Relaxed structures: Pnma SnSe(100) on P42/mnm SnO2(100)

4 cells of SnSe(100) on 5 of SnO2(100), with [001] along [010]; the film is strained by +3.1% and −2.6% in the plane and −0.1% along its normal. The learned potential PET-MAD placed the film on the substrate, for up to three pairs of terminations. DFT then relaxed up to 6 Å on each side of the interface, with the rest of the substrate held and the rest of the film rigid, and the same atoms of each slab alone.

The interface (80 O, 32 Se and 72 Sn atoms), relaxed in r2SCAN+rVV10:
184
Lattice="0 4.7519 0 -16.0241 0 0 0 0 56" pbc="T T F"
O -12.82 1.725 7.194
O -9.615 1.725 7.194
O -6.41 1.725 7.194
O -3.206 1.725 7.194
O -0.001 1.725 7.194
Sn -14.423 2.321 8.228
Sn -11.218 2.321 8.228
Sn -8.013 2.321 8.228
Sn -4.808 2.321 8.228
Sn -1.603 2.321 8.228
O -12.819 3.425 9.088
O -9.614 3.425 9.088
O -6.41 3.425 9.088
O -3.205 3.425 9.088
O 0 3.425 9.088
O -14.423 0.973 9.745
O -11.218 0.973 9.745
O -8.013 0.973 9.745
O -4.809 0.973 9.745
O -1.604 0.973 9.745
Sn -12.821 0.005 10.63
Sn -9.616 0.005 10.63
Sn -6.411 0.005 10.63
Sn -3.206 0.005 10.63
Sn -0.001 0.005 10.63
O -14.423 3.822 11.538
O -11.218 3.822 11.538
O -8.013 3.822 11.538
O -4.809 3.822 11.538
O -1.604 3.822 11.538
O -12.819 1.451 12.089
O -9.614 1.451 12.089
O -6.41 1.451 12.089
O -3.205 1.451 12.089
O 0 1.451 12.089
Sn -14.422 2.376 13.002
Sn -11.217 2.376 13.002
Sn -8.012 2.376 13.002
Sn -4.807 2.376 13.002
Sn -1.602 2.376 13.002
O -12.819 3.3 13.926
O -9.614 3.3 13.926
O -6.41 3.3 13.926
O -3.205 3.3 13.926
O 0 3.3 13.926
O -14.422 0.923 14.454
O -11.217 0.923 14.454
O -8.012 0.923 14.454
O -4.807 0.923 14.454
O -1.602 0.923 14.454
Sn -12.819 0 15.378
Sn -9.614 0 15.378
Sn -6.41 0 15.378
Sn -3.205 0 15.378
Sn 0 0 15.378
O -14.422 3.828 16.302
O -11.217 3.828 16.302
O -8.012 3.828 16.302
O -4.807 3.828 16.302
O -1.602 3.828 16.302
O -12.819 1.452 16.83
O -9.614 1.452 16.83
O -6.41 1.452 16.83
O -3.205 1.452 16.83
O 0 1.452 16.83
Sn -14.422 2.376 17.754
Sn -11.217 2.376 17.754
Sn -8.012 2.376 17.754
Sn -4.807 2.376 17.754
Sn -1.602 2.376 17.754
O -12.819 3.3 18.677
O -9.614 3.3 18.677
O -6.41 3.3 18.677
O -3.205 3.3 18.677
O 0 3.3 18.677
O -14.422 0.923 19.206
O -11.217 0.923 19.206
O -8.012 0.923 19.206
O -4.807 0.923 19.206
O -1.602 0.923 19.206
Sn -12.819 0 20.13
Sn -9.614 0 20.13
Sn -6.41 0 20.13
Sn -3.205 0 20.13
Sn 0 0 20.13
O -11.217 3.825 21.044
O -14.426 3.828 21.053
O -8.008 3.828 21.052
O -4.804 3.832 21.07
O -1.605 3.832 21.07
O -12.822 1.429 21.609
O -9.612 1.429 21.608
O -6.404 1.433 21.623
O -3.204 1.437 21.634
O -0.005 1.433 21.624
Sn -14.424 2.381 22.497
Sn -11.217 2.379 22.484
Sn -8.01 2.381 22.495
Sn -4.805 2.386 22.524
Sn -1.604 2.386 22.525
O -16.019 3.343 23.433
O -6.414 3.344 23.428
O -12.817 3.352 23.376
O -9.617 3.352 23.374
O -3.205 3.338 23.478
O -14.398 1.065 24.072
O -11.216 1.069 24.06
O -8.035 1.066 24.071
O -4.824 1.052 24.099
O -1.587 1.052 24.1
Sn -15.988 4.723 24.907
Sn -12.799 4.7 24.867
Sn -9.633 4.698 24.866
Sn -6.446 4.722 24.903
Sn -3.206 4.737 24.949
O -11.215 4.03 25.911
O -8.054 4.06 25.947
O -14.377 4.064 25.953
O -4.85 4.123 26.032
O -1.563 4.126 26.035
Sn -13.264 3.592 28.446
Sn -5.212 3.607 28.374
Sn -1.245 3.607 28.374
Sn -9.222 3.591 28.45
Se -15.264 0.744 28.713
Se -7.22 0.745 28.716
Se -3.228 0.745 28.676
Se -11.243 0.745 28.759
Se -13.264 3.085 31.225
Se -9.221 3.084 31.223
Se -5.216 3.097 31.27
Se -1.241 3.098 31.273
Sn -15.283 1.239 31.429
Sn -11.243 1.234 31.439
Sn -7.199 1.238 31.428
Sn -3.228 1.252 31.429
Sn -13.244 4.725 34.184
Sn -9.238 4.725 34.184
Sn -5.232 4.725 34.184
Sn -1.226 4.725 34.184
Se -15.248 2.873 34.528
Se -11.242 2.873 34.528
Se -7.236 2.873 34.528
Se -3.23 2.873 34.528
Se -13.244 0.496 36.909
Se -9.238 0.496 36.909
Se -5.232 0.496 36.909
Se -1.226 0.496 36.909
Sn -15.247 2.349 37.252
Sn -11.241 2.349 37.252
Sn -7.235 2.349 37.252
Sn -3.229 2.349 37.252
Sn -13.245 3.57 39.922
Sn -9.239 3.57 39.922
Sn -5.233 3.57 39.922
Sn -1.227 3.57 39.922
Se -15.248 0.67 40.267
Se -11.242 0.67 40.267
Se -7.236 0.67 40.267
Se -3.23 0.67 40.267
Se -13.245 3.047 42.647
Se -9.238 3.047 42.647
Se -5.232 3.047 42.647
Se -1.226 3.047 42.647
Sn -15.248 1.195 42.991
Sn -11.242 1.195 42.991
Sn -7.235 1.195 42.991
Sn -3.229 1.195 42.991
Sn -13.258 0.019 45.714
Sn -9.252 0.019 45.714
Sn -5.246 0.019 45.714
Sn -1.24 0.019 45.714
Se -15.26 2.911 46.033
Se -11.254 2.911 46.033
Se -7.248 2.911 46.033
Se -3.242 2.911 46.033
Se -13.253 0.54 48.41
Se -9.247 0.54 48.41
Se -5.241 0.54 48.41
Se -1.235 0.54 48.41
Sn -15.257 2.404 48.731
Sn -11.251 2.404 48.731
Sn -7.245 2.404 48.731
Sn -3.239 2.404 48.731

The strained slab of Pnma SnSe(100) alone (32 Se and 32 Sn atoms), relaxed in r2SCAN+rVV10:
64
Lattice="0 4.7519 0 -16.0241 0 0 0 0 33.6" pbc="T T F"
Sn -13.247 3.512 6.687
Sn -9.241 3.512 6.687
Sn -5.235 3.512 6.687
Sn -1.229 3.512 6.687
Se -15.25 0.623 6.988
Se -11.244 0.623 6.988
Se -7.238 0.623 6.988
Se -3.232 0.623 6.988
Se -13.247 3.005 9.365
Se -9.241 3.005 9.365
Se -5.235 3.005 9.365
Se -1.229 3.005 9.365
Sn -15.25 1.142 9.687
Sn -11.244 1.142 9.687
Sn -7.238 1.142 9.687
Sn -3.232 1.142 9.687
Sn -13.245 4.716 12.393
Sn -9.239 4.716 12.393
Sn -5.232 4.716 12.393
Sn -1.226 4.716 12.393
Se -15.248 2.863 12.737
Se -11.242 2.863 12.737
Se -7.236 2.863 12.737
Se -3.23 2.863 12.737
Se -13.245 0.486 15.118
Se -9.239 0.486 15.118
Se -5.232 0.486 15.118
Se -1.226 0.486 15.118
Sn -15.247 2.339 15.461
Sn -11.241 2.339 15.461
Sn -7.235 2.339 15.461
Sn -3.229 2.339 15.461
Sn -13.245 3.561 18.131
Sn -9.239 3.561 18.131
Sn -5.233 3.561 18.131
Sn -1.227 3.561 18.131
Se -15.248 0.661 18.476
Se -11.242 0.661 18.476
Se -7.236 0.661 18.476
Se -3.23 0.661 18.476
Se -13.245 3.037 20.855
Se -9.239 3.037 20.855
Se -5.233 3.037 20.855
Se -1.227 3.037 20.855
Sn -15.248 1.186 21.199
Sn -11.242 1.186 21.199
Sn -7.236 1.186 21.199
Sn -3.23 1.186 21.199
Sn -13.258 0.01 23.923
Sn -9.252 0.01 23.923
Sn -5.246 0.01 23.923
Sn -1.24 0.01 23.923
Se -15.26 2.902 24.242
Se -11.254 2.902 24.242
Se -7.248 2.902 24.242
Se -3.242 2.902 24.242
Se -13.254 0.531 26.619
Se -9.248 0.531 26.619
Se -5.242 0.531 26.619
Se -1.236 0.531 26.619
Sn -15.257 2.395 26.94
Sn -11.251 2.395 26.94
Sn -7.245 2.395 26.94
Sn -3.239 2.395 26.94
